Relaxed structures from a DFT study of these cases:
- the reaction Zr(OCH3)* + CH3OH(g) → Zr(OCH3)2* + H* (on O) at a top Zr atom (originally bonded to 6 O) on bare monoclinic ZrO2(-111)
- a top Zr atom (originally bonded to 6 O) carrying 1 OCH3 (the surface has 1 H on its O atoms) on bare monoclinic ZrO2(-111)
- a top Zr atom (originally bonded to 6 O) carrying 2 OCH3 (the surface has 2 H on its O atoms) on bare monoclinic ZrO2(-111)

They can include metastable forms and reference structures, such as a clean host or a free molecule. Learned potentials proposed many of the starting structures, and made any amorphous part.

A slab (C2H8O74Zr36), relaxed in r2SCAN+rVV10 with the first 36 atoms held:
120
Lattice="11.9703 0 0 -4.9808 11.1149 0 0 0 27.5" pbc="T T F"
O 8.003 3.232 6
O 2.352 6.937 6
O -3.298 10.642 6
O 10.682 0.442 6.446
O 5.031 4.147 6.446
O -0.619 7.852 6.446
O 4.436 0.532 6.537
O -1.214 4.237 6.537
O 5.106 7.942 6.537
O 8.232 0.659 6.926
Zr 9.528 2.347 6.899
O 2.582 4.364 6.926
Zr 3.877 6.052 6.899
O -3.069 8.069 6.926
Zr -1.773 9.757 6.899
O 1.8 2.027 7.142
O 8.12 5.732 7.142
O 2.47 9.437 7.142
Zr 3.832 2.599 7.155
Zr -1.819 6.304 7.155
Zr 4.501 10.009 7.155
Zr 6.307 0.128 7.431
Zr 0.589 0.353 7.428
Zr 0.657 3.833 7.431
Zr 6.909 4.058 7.428
Zr 6.976 7.538 7.431
Zr 1.258 7.763 7.428
O 5.876 2.143 7.948
O 0.226 5.848 7.948
O 6.546 9.553 7.948
O -0.562 2.257 8.149
O 5.758 5.962 8.149
O 0.108 9.667 8.149
O 8.593 3.098 8.498
O 2.943 6.803 8.498
O -2.708 10.508 8.498
O 3.788 2.981 9.12
O -1.874 6.667 9.14
O 4.438 10.366 9.145
O 6.702 0.203 9.515
O 1.04 3.931 9.517
O 7.367 7.635 9.513
O 0.238 0.307 9.749
O 6.556 4.013 9.746
O 0.928 7.734 9.724
Zr -0.111 5.779 10.042
Zr 6.209 9.491 10.048
Zr 5.561 2.068 10.051
O 4.255 0.459 10.159
O -1.39 4.186 10.232
O 4.92 7.88 10.181
Zr 6.064 6 10.313
Zr 0.382 9.711 10.281
Zr -0.292 2.324 10.37
Zr 8.608 3.613 10.538
Zr 2.984 7.309 10.492
Zr -2.685 11.01 10.473
O 9.737 1.723 10.591
O -1.56 9.146 10.608
Zr 2.802 3.842 10.717
O 4.113 5.428 10.656
Zr 8.455 0.163 10.772
Zr -2.862 7.536 10.768
O 1.792 1.89 11.038
O 8.118 5.612 11.07
O 2.453 9.296 11.098
O 7.309 1.978 11.289
O 1.652 5.716 11.284
O -4 9.401 11.306
O 4.452 2.809 11.621
O -1.044 6.709 11.649
O 5.231 10.347 11.678
O 6.132 6.644 12.304
O 0.451 10.251 12.336
O -0.237 2.721 12.4
O 8.98 3.652 12.635
O 3.253 7.378 12.649
O -2.361 11.08 12.616
O 2.469 3.775 12.818
O 8.097 0.064 12.888
O -3.161 7.49 12.87
O 6.385 3.951 13.08
Zr 1.473 1.804 13.22
Zr 2.226 9.213 13.258
Zr 7.72 2.134 13.442
Zr 7.756 5.472 13.421
Zr 2.014 5.766 13.364
Zr -3.604 9.469 13.385
Zr 4.515 3.357 13.563
Zr -1.097 7.041 13.617
O 0.283 0.16 13.654
Zr 5.22 10.735 13.655
O 0.951 7.646 13.779
Zr -0.579 11.062 13.83
O 0.116 5.26 13.865
Zr 5.172 7.258 13.906
O 5.792 1.597 13.963
O 6.485 8.945 13.999
O 9.704 1.551 14.206
Zr -1.372 3.617 14.21
O 3.894 5.373 14.243
O 3.314 1.743 14.3
O -2.299 5.596 14.309
O -1.691 9.182 14.284
O 3.986 9.158 14.351
O 0.541 2.675 14.837
O 6.602 6.259 14.834
O 8.133 3.602 14.946
O 1.025 10.118 14.929
H 0.759 9.376 15.483
H 0.59 2.759 15.793
O -1.234 3.838 16.192
H 6.653 3.06 16.301
C 7.651 3.52 16.274
H 7.57 4.522 16.703
H -2.311 5.505 16.796
H 8.33 2.917 16.883
C -1.48 4.86 17.107
H -0.587 5.496 17.226
H -1.719 4.444 18.093

A slab (C2H8O74Zr36), relaxed in r2SCAN+rVV10 with the first 36 atoms held:
120
Lattice="11.9703 0 0 -4.9808 11.1149 0 0 0 27.5" pbc="T T F"
O 8.003 3.232 6
O 2.352 6.937 6
O -3.298 10.642 6
O 10.682 0.442 6.446
O 5.031 4.147 6.446
O -0.619 7.852 6.446
O 4.436 0.532 6.537
O -1.214 4.237 6.537
O 5.106 7.942 6.537
O 8.232 0.659 6.926
Zr 9.528 2.347 6.899
O 2.582 4.364 6.926
Zr 3.877 6.052 6.899
O -3.069 8.069 6.926
Zr -1.773 9.757 6.899
O 1.8 2.027 7.142
O 8.12 5.732 7.142
O 2.47 9.437 7.142
Zr 3.832 2.599 7.155
Zr -1.819 6.304 7.155
Zr 4.501 10.009 7.155
Zr 6.307 0.128 7.431
Zr 0.589 0.353 7.428
Zr 0.657 3.833 7.431
Zr 6.909 4.058 7.428
Zr 6.976 7.538 7.431
Zr 1.258 7.763 7.428
O 5.876 2.143 7.948
O 0.226 5.848 7.948
O 6.546 9.553 7.948
O -0.562 2.257 8.149
O 5.758 5.962 8.149
O 0.108 9.667 8.149
O 8.593 3.098 8.498
O 2.943 6.803 8.498
O -2.708 10.508 8.498
O 3.79 2.984 9.118
O -1.873 6.67 9.14
O 4.438 10.368 9.144
O 6.701 0.203 9.515
O 1.04 3.933 9.517
O 7.369 7.637 9.513
O 0.238 0.309 9.747
O 6.557 4.015 9.743
O 0.927 7.736 9.725
Zr 5.562 2.069 10.05
Zr -0.112 5.783 10.044
Zr 6.208 9.49 10.047
O 4.254 0.457 10.151
O -1.389 4.186 10.229
O 4.919 7.881 10.173
Zr 6.067 6 10.319
Zr 0.38 9.712 10.284
Zr -0.295 2.326 10.364
Zr 8.606 3.618 10.538
Zr 2.986 7.312 10.492
Zr -2.684 11.01 10.468
O 9.739 1.725 10.594
O -1.559 9.144 10.611
Zr 2.805 3.846 10.711
O 4.117 5.429 10.661
Zr 8.454 0.166 10.771
Zr -2.863 7.534 10.773
O 1.785 1.895 11.03
O 8.122 5.615 11.069
O 2.451 9.3 11.098
O 7.309 1.979 11.283
O 1.656 5.72 11.282
O -4.001 9.405 11.306
O 4.44 2.787 11.619
O -1.054 6.697 11.655
O 5.233 10.351 11.678
O 6.144 6.676 12.295
O 0.442 10.257 12.345
O -0.239 2.723 12.412
O 8.989 3.652 12.634
O 3.278 7.384 12.65
O -2.363 11.086 12.602
O 2.477 3.781 12.811
O 8.1 0.078 12.884
O -3.16 7.497 12.879
O 6.372 3.979 12.999
Zr 1.496 1.803 13.197
Zr 2.227 9.213 13.255
Zr 7.724 2.154 13.436
Zr 7.762 5.475 13.424
Zr 2.025 5.773 13.358
Zr -3.605 9.482 13.38
Zr 4.534 3.372 13.554
Zr -1.097 7.053 13.624
O 0.29 0.181 13.676
O 0.942 7.659 13.684
Zr 5.219 10.751 13.652
Zr -0.58 11.057 13.844
O 0.136 5.28 13.898
Zr 5.18 7.276 13.897
O 5.806 1.635 14.019
O 6.482 8.963 13.999
O 9.695 1.56 14.22
Zr -1.325 3.628 14.192
O 3.902 5.374 14.237
O 3.322 1.732 14.291
O -2.287 5.588 14.31
O -1.694 9.205 14.269
O 3.98 9.186 14.363
O 0.607 2.736 14.828
O 6.596 6.266 14.825
O 8.011 3.643 14.916
O 1.061 10.127 14.92
H 1.563 10.693 15.514
H 0.792 2.645 15.763
O -1.457 3.615 16.163
C 7.603 3.678 16.262
H 6.527 3.887 16.334
H 7.817 2.721 16.754
H 8.143 4.465 16.792
H 10.739 1.692 16.887
C -1.162 2.746 17.2
H -0.149 2.916 17.604
H 10.114 2.892 18.038

A slab (C2H8O74Zr36), relaxed in r2SCAN+rVV10 with the first 36 atoms held:
120
Lattice="11.9703 0 0 -4.9808 11.1149 0 0 0 27.5" pbc="T T F"
O 8.003 3.232 6
O 2.352 6.937 6
O -3.298 10.642 6
O 10.682 0.442 6.446
O 5.031 4.147 6.446
O -0.619 7.852 6.446
O 4.436 0.532 6.537
O -1.214 4.237 6.537
O 5.106 7.942 6.537
O 8.232 0.659 6.926
Zr 9.528 2.347 6.899
O 2.582 4.364 6.926
Zr 3.877 6.052 6.899
O -3.069 8.069 6.926
Zr -1.773 9.757 6.899
O 1.8 2.027 7.142
O 8.12 5.732 7.142
O 2.47 9.437 7.142
Zr 3.832 2.599 7.155
Zr -1.819 6.304 7.155
Zr 4.501 10.009 7.155
Zr 6.307 0.128 7.431
Zr 0.589 0.353 7.428
Zr 0.657 3.833 7.431
Zr 6.909 4.058 7.428
Zr 6.976 7.538 7.431
Zr 1.258 7.763 7.428
O 5.876 2.143 7.948
O 0.226 5.848 7.948
O 6.546 9.553 7.948
O -0.562 2.257 8.149
O 5.758 5.962 8.149
O 0.108 9.667 8.149
O 8.593 3.098 8.498
O 2.943 6.803 8.498
O -2.708 10.508 8.498
O 3.785 3.003 9.121
O -1.867 6.68 9.136
O 4.448 10.374 9.139
O 6.699 0.21 9.502
O 1.043 3.932 9.519
O 7.375 7.629 9.512
O 6.556 4.014 9.743
O 0.926 7.733 9.723
O 0.249 0.323 9.753
Zr 5.546 2.065 10.048
Zr -0.103 5.791 10.048
Zr 6.215 9.488 10.043
O 4.234 0.473 10.099
O -1.392 4.182 10.21
O 4.924 7.882 10.164
Zr 6.066 6 10.308
Zr 0.391 9.713 10.28
Zr -0.3 2.337 10.366
Zr 8.607 3.602 10.517
Zr 2.981 7.337 10.507
Zr -2.677 11.025 10.479
O 9.745 1.719 10.594
O -1.548 9.152 10.647
Zr 2.805 3.863 10.719
O 4.122 5.435 10.671
Zr 8.446 0.15 10.756
Zr -2.85 7.531 10.764
O 1.771 1.919 11.072
O 8.141 5.597 11.069
O 2.464 9.316 11.075
O 7.289 1.968 11.278
O 1.665 5.713 11.291
O -3.995 9.404 11.295
O 4.441 2.812 11.635
O -1.065 6.664 11.646
O 5.242 10.337 11.67
O 6.183 6.663 12.285
O 0.482 10.432 12.254
O -0.257 2.809 12.442
O 8.968 3.569 12.605
O -2.363 11.097 12.618
O 3.364 7.368 12.656
O 8.139 0.104 12.865
O 2.47 3.837 12.853
O -3.155 7.502 12.872
O 6.413 3.968 13.081
Zr 1.517 1.814 13.227
O 0.917 7.676 13.235
Zr 2.159 9.322 13.322
Zr 7.67 2.126 13.416
Zr 7.829 5.476 13.374
Zr 2.158 5.846 13.36
Zr -3.587 9.501 13.353
Zr 4.528 3.378 13.572
Zr -1.065 7.172 13.603
Zr 5.223 10.707 13.644
O 0.282 0.201 13.653
Zr 5.242 7.283 13.893
Zr -0.474 11.05 13.871
O 5.79 1.681 14.041
O 6.513 8.973 13.995
O -2.095 5.494 14.051
Zr -1.475 3.423 14.179
O -1.687 9.146 14.232
O 9.662 1.524 14.296
O 3.311 1.779 14.31
O 3.978 5.405 14.253
O 4.017 9.172 14.34
O 0.464 5.748 14.605
O 0.519 2.736 14.816
O 6.717 6.282 14.8
O 1.013 10.077 14.755
O 8.23 3.629 14.924
H 0.132 5.091 15.262
H 0.63 2.808 15.768
O -1.062 4.069 16.107
H 6.707 3.029 16.205
C 7.696 3.504 16.236
H -2.392 5.621 16.505
H 7.584 4.49 16.688
H 8.354 2.886 16.854
C -1.613 5.016 16.984
H -0.83 5.695 17.35
H 9.918 4.524 17.858

A slab (C2H8O74Zr36), relaxed in r2SCAN+rVV10 with the first 36 atoms held:
120
Lattice="11.9703 0 0 -4.9808 11.1149 0 0 0 27.5" pbc="T T F"
O 8.003 3.232 6
O 2.352 6.937 6
O -3.298 10.642 6
O 10.682 0.442 6.446
O 5.031 4.147 6.446
O -0.619 7.852 6.446
O 4.436 0.532 6.537
O -1.214 4.237 6.537
O 5.106 7.942 6.537
O 8.232 0.659 6.926
Zr 9.528 2.347 6.899
O 2.582 4.364 6.926
Zr 3.877 6.052 6.899
O -3.069 8.069 6.926
Zr -1.773 9.757 6.899
O 1.8 2.027 7.142
O 8.12 5.732 7.142
O 2.47 9.437 7.142
Zr 3.832 2.599 7.155
Zr -1.819 6.304 7.155
Zr 4.501 10.009 7.155
Zr 6.307 0.128 7.431
Zr 0.589 0.353 7.428
Zr 0.657 3.833 7.431
Zr 6.909 4.058 7.428
Zr 6.976 7.538 7.431
Zr 1.258 7.763 7.428
O 5.876 2.143 7.948
O 0.226 5.848 7.948
O 6.546 9.553 7.948
O -0.562 2.257 8.149
O 5.758 5.962 8.149
O 0.108 9.667 8.149
O 8.593 3.098 8.498
O 2.943 6.803 8.498
O -2.708 10.508 8.498
O 3.779 2.975 9.122
O -1.876 6.669 9.131
O 4.444 10.387 9.14
O 6.699 0.214 9.515
O 1.042 3.918 9.505
O 7.358 7.632 9.509
O 0.236 0.309 9.719
O 6.554 4.01 9.745
O 0.92 7.728 9.732
Zr -0.114 5.793 10.036
Zr 6.198 9.48 10.046
O 4.247 0.467 10.147
Zr 5.562 2.071 10.053
O -1.384 4.176 10.21
O 4.908 7.88 10.166
Zr -0.301 2.291 10.264
Zr 6.056 5.998 10.312
Zr 0.389 9.714 10.287
Zr 2.971 7.328 10.52
Zr -2.675 11.015 10.488
Zr 8.615 3.624 10.557
O -1.56 9.146 10.61
O 9.773 1.725 10.651
Zr 2.807 3.844 10.722
O 4.106 5.423 10.661
Zr 8.442 0.143 10.784
Zr -2.866 7.542 10.755
O 1.724 1.891 11.074
O 8.11 5.611 11.056
O 2.451 9.313 11.089
O 7.32 1.988 11.286
O 1.638 5.693 11.287
O -4.002 9.409 11.285
O 4.442 2.806 11.628
O -1.076 6.688 11.637
O 5.222 10.33 11.671
O 6.129 6.674 12.291
O 0.439 10.273 12.308
O -0.223 2.914 12.422
H 0.05 3.852 12.523
O -2.359 11.085 12.624
O 8.976 3.691 12.668
O 3.249 7.355 12.654
O 2.451 3.76 12.831
O -3.186 7.486 12.846
O 8.113 0.096 12.884
O 6.385 3.981 13.076
Zr 1.563 1.777 13.273
Zr 7.709 2.151 13.439
Zr 7.745 5.511 13.421
Zr 2.01 5.781 13.373
Zr 2.132 9.274 13.377
Zr -3.606 9.481 13.36
O 0.253 0.209 13.553
Zr 4.523 3.368 13.575
Zr -1.127 7.046 13.616
Zr 5.2 10.741 13.648
O 0.915 7.584 13.718
O 0.062 5.185 13.788
Zr 5.147 7.289 13.889
Zr -0.479 11.003 13.917
O 5.796 1.67 13.999
O 6.485 8.979 14
O 9.694 1.579 14.237
O 3.883 5.37 14.247
O -1.723 9.138 14.245
O 3.993 9.17 14.344
O 3.313 1.745 14.352
Zr -1.494 3.634 14.411
O -2.335 5.65 14.408
O 6.576 6.278 14.822
O 1.033 10.116 14.806
O 0.479 2.645 14.852
O 8.15 3.616 14.975
H 0.652 2.666 15.796
H 6.552 3.348 16.266
C 7.618 3.607 16.289
O -1.29 3.888 16.341
H 7.715 4.598 16.734
H 8.145 2.874 16.908
H -2.075 5.681 16.997
C -1.517 4.81 17.364
H -0.563 5.159 17.778
H 9.88 4.354 18.179

A slab (C2H8O74Zr36), relaxed in r2SCAN+rVV10 with the first 36 atoms held:
120
Lattice="11.9703 0 0 -4.9808 11.1149 0 0 0 27.5" pbc="T T F"
O 8.003 3.232 6
O 2.352 6.937 6
O -3.298 10.642 6
O 10.682 0.442 6.446
O 5.031 4.147 6.446
O -0.619 7.852 6.446
O 4.436 0.532 6.537
O -1.214 4.237 6.537
O 5.106 7.942 6.537
O 8.232 0.659 6.926
Zr 9.528 2.347 6.899
O 2.582 4.364 6.926
Zr 3.877 6.052 6.899
O -3.069 8.069 6.926
Zr -1.773 9.757 6.899
O 1.8 2.027 7.142
O 8.12 5.732 7.142
O 2.47 9.437 7.142
Zr 3.832 2.599 7.155
Zr -1.819 6.304 7.155
Zr 4.501 10.009 7.155
Zr 6.307 0.128 7.431
Zr 0.589 0.353 7.428
Zr 0.657 3.833 7.431
Zr 6.909 4.058 7.428
Zr 6.976 7.538 7.431
Zr 1.258 7.763 7.428
O 5.876 2.143 7.948
O 0.226 5.848 7.948
O 6.546 9.553 7.948
O -0.562 2.257 8.149
O 5.758 5.962 8.149
O 0.108 9.667 8.149
O 8.593 3.098 8.498
O 2.943 6.803 8.498
O -2.708 10.508 8.498
O 3.77 2.962 9.142
O -1.883 6.634 9.135
O 4.444 10.356 9.133
O 6.693 0.223 9.507
O 1.044 3.916 9.532
O 7.365 7.618 9.514
O 0.252 0.32 9.746
O 6.568 4.018 9.739
O 0.898 7.707 9.731
Zr 5.535 2.08 10.036
Zr 6.212 9.478 10.043
Zr -0.086 5.77 10.061
O 4.252 0.472 10.186
O 4.927 7.882 10.222
O -1.382 4.162 10.262
Zr 6.028 6.013 10.328
Zr 0.397 9.703 10.28
Zr -0.281 2.305 10.364
Zr 8.624 3.588 10.5
Zr 2.949 7.298 10.509
Zr -2.678 11.009 10.492
O 9.728 1.725 10.587
O 4.089 5.428 10.577
O -1.558 9.13 10.597
Zr 8.445 0.128 10.739
Zr -2.846 7.545 10.734
Zr 2.794 3.868 10.791
O 2.444 9.294 11.039
O 1.807 1.89 11.083
O 8.096 5.58 11.092
O 7.304 2.001 11.299
O 1.655 5.692 11.321
O -4.005 9.401 11.287
O -1.119 6.624 11.638
O 5.257 10.381 11.642
O 4.575 2.947 11.654
O 0.425 10.249 12.289
O -0.26 2.648 12.435
O 6.066 6.466 12.379
O 3.318 7.352 12.607
O -2.401 11.044 12.637
O 8.923 3.661 12.684
O 8.089 0.028 12.805
O -3.207 7.47 12.822
O 2.441 3.745 12.893
Zr 1.51 1.759 13.255
Zr 7.798 5.492 13.258
Zr 2.114 9.244 13.323
Zr 7.723 2.035 13.376
O 0.861 7.599 13.39
Zr -3.645 9.445 13.376
Zr 2.079 5.806 13.528
Zr 4.559 3.25 13.625
Zr -1.124 7.048 13.599
Zr 5.206 10.718 13.616
O 0.268 0.142 13.771
O 6.622 3.854 13.77
O 5.812 1.488 13.899
O 6.422 8.859 13.878
Zr -0.5 10.935 13.905
O 4.156 5.212 14.045
O 0.134 5.279 14.004
Zr 4.938 7.27 13.958
Zr -1.268 3.637 14.095
O 9.589 1.552 14.175
O -2.365 5.543 14.262
O -1.749 9.064 14.251
O 3.988 9.226 14.32
O 3.328 1.698 14.351
O 1.004 9.989 14.793
O 0.57 2.712 14.91
O 6.665 6.363 14.958
O 2.946 6.902 15.208
H 6.477 5.638 15.563
H 2.509 7.64 15.649
H 2.035 3.929 15.756
C 1.224 3.241 16.044
O 10.114 3.511 15.971
H 1.674 2.438 16.635
H 0.516 3.798 16.661
H 10.925 1.793 16.802
H 9.162 1.925 16.881
C 10.095 2.5 16.935
H 10.168 2.938 17.937

A slab (C2H8O74Zr36), relaxed in r2SCAN+rVV10 with the first 36 atoms held:
120
Lattice="11.9703 0 0 -4.9808 11.1149 0 0 0 27.5" pbc="T T F"
O 8.003 3.232 6
O 2.352 6.937 6
O -3.298 10.642 6
O 10.682 0.442 6.446
O 5.031 4.147 6.446
O -0.619 7.852 6.446
O 4.436 0.532 6.537
O -1.214 4.237 6.537
O 5.106 7.942 6.537
O 8.232 0.659 6.926
Zr 9.528 2.347 6.899
O 2.582 4.364 6.926
Zr 3.877 6.052 6.899
O -3.069 8.069 6.926
Zr -1.773 9.757 6.899
O 1.8 2.027 7.142
O 8.12 5.732 7.142
O 2.47 9.437 7.142
Zr 3.832 2.599 7.155
Zr -1.819 6.304 7.155
Zr 4.501 10.009 7.155
Zr 6.307 0.128 7.431
Zr 0.589 0.353 7.428
Zr 0.657 3.833 7.431
Zr 6.909 4.058 7.428
Zr 6.976 7.538 7.431
Zr 1.258 7.763 7.428
O 5.876 2.143 7.948
O 0.226 5.848 7.948
O 6.546 9.553 7.948
O -0.562 2.257 8.149
O 5.758 5.962 8.149
O 0.108 9.667 8.149
O 8.593 3.098 8.498
O 2.943 6.803 8.498
O -2.708 10.508 8.498
O 3.771 2.986 9.127
O -1.872 6.674 9.133
O 4.445 10.373 9.14
O 6.7 0.218 9.506
O 1.049 3.917 9.517
O 7.369 7.628 9.518
O 0.253 0.319 9.736
O 6.56 4.025 9.741
O 0.912 7.726 9.734
Zr 5.55 2.075 10.039
Zr 6.208 9.483 10.042
O 4.244 0.464 10.127
Zr -0.086 5.775 10.053
O -1.39 4.176 10.189
O 4.927 7.88 10.203
Zr -0.29 2.312 10.308
Zr 0.397 9.717 10.283
Zr 6.043 6.021 10.358
Zr 8.602 3.606 10.49
Zr 2.956 7.312 10.512
Zr -2.67 11.017 10.491
O 9.75 1.734 10.596
O 4.112 5.423 10.635
O -1.544 9.138 10.645
Zr -2.852 7.541 10.746
Zr 8.444 0.159 10.767
Zr 2.79 3.87 10.763
O 1.765 1.896 11.091
O 8.108 5.603 11.092
O 2.453 9.319 11.072
O 7.317 1.992 11.278
O 1.663 5.707 11.303
O -3.999 9.402 11.296
O 4.455 2.814 11.614
O -1.112 6.612 11.637
O 5.256 10.374 11.656
O 0.473 10.373 12.285
O -0.233 2.818 12.387
O 6.128 6.604 12.394
O 9.022 3.681 12.592
O 3.352 7.376 12.605
O -2.367 11.076 12.626
O 8.135 0.114 12.869
O 2.454 3.778 12.893
O -3.175 7.467 12.859
O 6.491 3.925 13.092
Zr 1.55 1.792 13.251
Zr 7.831 5.453 13.312
Zr 2.149 9.294 13.322
Zr 7.733 2.134 13.449
O 0.89 7.645 13.357
Zr -3.611 9.462 13.368
Zr 4.563 3.309 13.548
Zr 2.103 5.838 13.518
Zr -1.08 7.074 13.582
Zr 5.247 10.753 13.622
O 0.299 0.193 13.683
Zr -1.28 3.613 13.912
Zr 4.978 7.3 13.94
Zr -0.475 10.986 13.907
O 0.183 5.285 13.997
O 6.477 8.918 13.978
O 5.85 1.627 14.051
O 4.18 5.243 14.055
O 9.766 1.618 14.167
O -1.704 9.114 14.238
O 3.317 1.722 14.342
O -2.247 5.535 14.272
O 4.017 9.245 14.307
O 1.024 10.032 14.789
O 0.437 2.706 14.925
O 8.244 3.596 14.977
O 6.68 6.289 14.956
O 2.932 6.923 15.21
H 2.484 7.662 15.637
H 6.517 5.681 15.683
H 1.923 3.883 15.804
C 1.074 3.238 16.071
C 7.955 3.6 16.348
H 6.87 3.577 16.536
H 1.454 2.429 16.7
H 0.377 3.843 16.662
H 8.387 2.723 16.847
H 8.368 4.5 16.822

A slab (C2H8O74Zr36), relaxed in r2SCAN+rVV10 with the first 36 atoms held:
120
Lattice="11.9703 0 0 -4.9808 11.1149 0 0 0 27.5" pbc="T T F"
O 8.003 3.232 6
O 2.352 6.937 6
O -3.298 10.642 6
O 10.682 0.442 6.446
O 5.031 4.147 6.446
O -0.619 7.852 6.446
O 4.436 0.532 6.537
O -1.214 4.237 6.537
O 5.106 7.942 6.537
O 8.232 0.659 6.926
Zr 9.528 2.347 6.899
O 2.582 4.364 6.926
Zr 3.877 6.052 6.899
O -3.069 8.069 6.926
Zr -1.773 9.757 6.899
O 1.8 2.027 7.142
O 8.12 5.732 7.142
O 2.47 9.437 7.142
Zr 3.832 2.599 7.155
Zr -1.819 6.304 7.155
Zr 4.501 10.009 7.155
Zr 6.307 0.128 7.431
Zr 0.589 0.353 7.428
Zr 0.657 3.833 7.431
Zr 6.909 4.058 7.428
Zr 6.976 7.538 7.431
Zr 1.258 7.763 7.428
O 5.876 2.143 7.948
O 0.226 5.848 7.948
O 6.546 9.553 7.948
O -0.562 2.257 8.149
O 5.758 5.962 8.149
O 0.108 9.667 8.149
O 8.593 3.098 8.498
O 2.943 6.803 8.498
O -2.708 10.508 8.498
O 3.774 2.985 9.13
O -1.873 6.683 9.126
O 4.439 10.365 9.147
O 6.702 0.202 9.518
O 1.046 3.903 9.506
O 7.362 7.638 9.509
O 0.249 0.314 9.734
O 6.556 4.013 9.739
O 0.924 7.739 9.73
Zr 5.547 2.076 10.049
Zr -0.082 5.77 10.045
Zr 6.199 9.478 10.047
O 4.249 0.464 10.153
O -1.387 4.179 10.203
O 4.918 7.877 10.213
Zr -0.291 2.312 10.309
Zr 6.065 6.006 10.317
Zr 0.387 9.711 10.287
Zr 8.601 3.616 10.502
Zr 2.961 7.271 10.524
Zr -2.682 11.018 10.475
O 9.744 1.722 10.58
O -1.555 9.155 10.63
O 4.127 5.422 10.652
Zr -2.861 7.535 10.748
Zr 8.453 0.163 10.776
Zr 2.787 3.873 10.765
O 1.767 1.9 11.085
O 8.128 5.607 11.056
O 2.463 9.286 11.113
O 7.315 1.979 11.29
O 1.658 5.698 11.253
O -3.998 9.411 11.303
O 4.459 2.825 11.631
O -1.085 6.678 11.606
O 5.251 10.366 11.674
O 6.174 6.647 12.308
O 0.469 10.302 12.331
O -0.248 2.767 12.377
O 9.027 3.641 12.585
O -2.353 11.101 12.616
O 3.255 7.352 12.703
O 8.114 0.069 12.893
O 2.463 3.783 12.892
O -3.14 7.491 12.87
O 6.478 3.91 13.111
Zr 1.509 1.825 13.245
Zr 2.236 9.201 13.26
Zr 7.787 5.488 13.437
Zr -3.59 9.483 13.377
Zr 7.719 2.12 13.454
Zr 4.56 3.352 13.569
Zr 2.065 5.783 13.618
Zr -1.091 7.028 13.56
O 0.878 7.681 13.625
Zr 5.24 10.725 13.648
O 0.31 0.203 13.7
O 0.065 5.218 13.714
Zr -0.572 11.044 13.839
Zr -1.336 3.615 13.893
Zr 5.191 7.237 13.908
O 5.825 1.581 14.016
O 6.514 8.965 13.988
O 4.166 5.311 14.081
O 9.754 1.566 14.185
O 3.309 1.732 14.333
O -2.261 5.56 14.345
O -1.689 9.206 14.285
O 4.016 9.164 14.337
O 6.684 6.29 14.84
O 0.405 2.728 14.903
O 1.035 10.083 14.931
O 8.281 3.575 14.955
H 0.772 9.341 15.485
O 2.145 6.051 15.602
H 1.377 6.294 16.122
C 0.474 2.163 16.199
H -0.175 1.282 16.274
C 7.942 3.639 16.322
H 1.503 1.866 16.426
H 6.854 3.695 16.453
H 8.372 4.541 16.768
H 8.315 2.758 16.858
H 0.163 2.896 16.951
